Relaxed surfaces of Ga5Ta22C16TlSn (R3m)

Miller indices refer to the conventional cell with roughly a = 3.1 Å, c = 210.3 Å. A slab's termination, or an adsorbate's site, needn't be the most stable one. Unless it was free, the lattice is the bulk crystal's, which may come from another functional.

A (0001) slab (16 C, 5 Ga, 1 Sn, 22 Ta and 1 Tl atoms), relaxed in r2SCAN with the first 39 atoms held:
45
Lattice="3.1297 0 0 -1.5649 2.7104 0 0 0 82.3151" pbc="T T F"
Ta 0 0 12.432
C 1.565 0.903 13.772
Ta 0 1.807 15.102
C 0 0 16.373
Ta 1.565 0.903 17.566
Ga 0 1.807 19.738
Ta 1.565 0.903 21.91
C 0 0 23.099
Ta 0 1.807 24.367
C 1.565 0.903 25.703
Ta 0 0 27.039
C 0 1.807 28.308
Ta 1.565 0.903 29.497
Ga 0 0 31.672
Ta 1.565 0.903 33.821
C 0 1.807 35.068
Ta 0 0 36.37
C 1.565 0.903 37.668
Ta 0 1.807 38.913
Ga 0 0 41.067
Ta 0 1.807 43.221
C 1.565 0.903 44.466
Ta 0 0 45.764
C 0 1.807 47.065
Ta 1.565 0.903 48.313
Ga 0 0 50.462
Ta 1.565 0.903 52.636
C 0 1.807 53.825
Ta 0 0 55.094
C 1.565 0.903 56.43
Ta 0 1.807 57.766
C 0 0 59.034
Ta 1.565 0.903 60.222
Ga 0 1.807 62.395
Ta 1.565 0.903 64.569
C 0 0 65.764
Ta 0 1.807 67.037
C 1.565 0.903 68.363
Ta 0 0 69.704
Sn 0 0 7.425
Ta 1.565 0.903 9.974
C 0 1.807 11.15
C 0 1.807 70.99
Ta 1.565 0.903 72.153
Tl 0 0 74.886
